Relaxed crystal structures

Cu2SnTe2S (Cmc21), relaxed in r2SCAN:
{"group": "Cmc2_1", "cell": {"a": 12.543, "b": 7.139, "c": 6.861}, "sites": [["Cu", "8b", 0.152, 0.1834, 0], ["Sn", "4a", 0, 0.3378, 0.4809], ["Te", "8b", 0.1761, 0.1554, 0.6286], ["S", "4a", 0, 0.3244, 0.1035]]}

Cu2GeSe2S (Cmc21), relaxed in r2SCAN:
{"group": "Cmc2_1", "cell": {"a": 11.579, "b": 6.66, "c": 6.35}, "sites": [["Cu", "8b", 0.1546, 0.1738, 0], ["Ge", "4a", 0, 0.334, 0.5095], ["Se", "8b", 0.1682, 0.169, 0.6234], ["S", "4a", 0, 0.3364, 0.1331]]}

PbCu2Se2S (Cmc21), relaxed in r2SCAN:
{"group": "Cmc2_1", "cell": {"a": 12.097, "b": 7.01, "c": 6.624}, "sites": [["Cu", "8b", 0.1654, 0.1658, 0], ["Pb", "4a", 0, 0.3254, 0.4959], ["Se", "8b", 0.1886, 0.1452, 0.6418], ["S", "4a", 0, 0.2878, 0.0856]]}

TlCu2Se2S (Cmc21), relaxed in r2SCAN:
{"group": "Cmc2_1", "cell": {"a": 11.942, "b": 6.867, "c": 6.591}, "sites": [["Cu", "8b", 0.1636, 0.1689, 0], ["Tl", "4a", 0, 0.3205, 0.4971], ["Se", "8b", 0.1849, 0.1486, 0.6424], ["S", "4a", 0, 0.3064, 0.0963]]}

Cu2HgSe2S (Cmc21), relaxed in r2SCAN:
{"group": "Cmc2_1", "cell": {"a": 11.757, "b": 6.762, "c": 6.575}, "sites": [["Cu", "8b", 0.1641, 0.1679, 0], ["Hg", "4a", 0, 0.3296, 0.4872], ["Se", "8b", 0.1828, 0.1518, 0.6423], ["S", "4a", 0, 0.3047, 0.0988]]}

Cu2InSe2S (Cmc21), relaxed in r2SCAN:
{"group": "Cmc2_1", "cell": {"a": 11.819, "b": 6.803, "c": 6.538}, "sites": [["Cu", "8b", 0.163, 0.1714, 0], ["In", "4a", 0, 0.3255, 0.4978], ["Se", "8b", 0.1791, 0.1529, 0.6391], ["S", "4a", 0, 0.3187, 0.1102]]}

Cu2ZnSe2S (Cmc21), relaxed in r2SCAN:
{"group": "Cmc2_1", "cell": {"a": 11.422, "b": 6.581, "c": 6.385}, "sites": [["Cu", "8b", 0.1606, 0.1734, 0], ["Zn", "4a", 0, 0.3423, 0.4884], ["Se", "8b", 0.1705, 0.1622, 0.6314], ["S", "4a", 0, 0.3306, 0.1239]]}

CuInSe2 (Pna21), no spin, relaxed in r2SCAN:
{"group": "Pna2_1", "cell": {"a": 7.105, "b": 8.193, "c": 6.756}, "sites": [["Cu", "4a", 0.0847, 0.6253, 0], ["In", "4a", 0.0844, 0.1245, -0.0019], ["Se", "4a", 0.0926, 0.1399, 0.3865], ["Se", "4a", 0.0726, 0.6104, 0.3577]]}
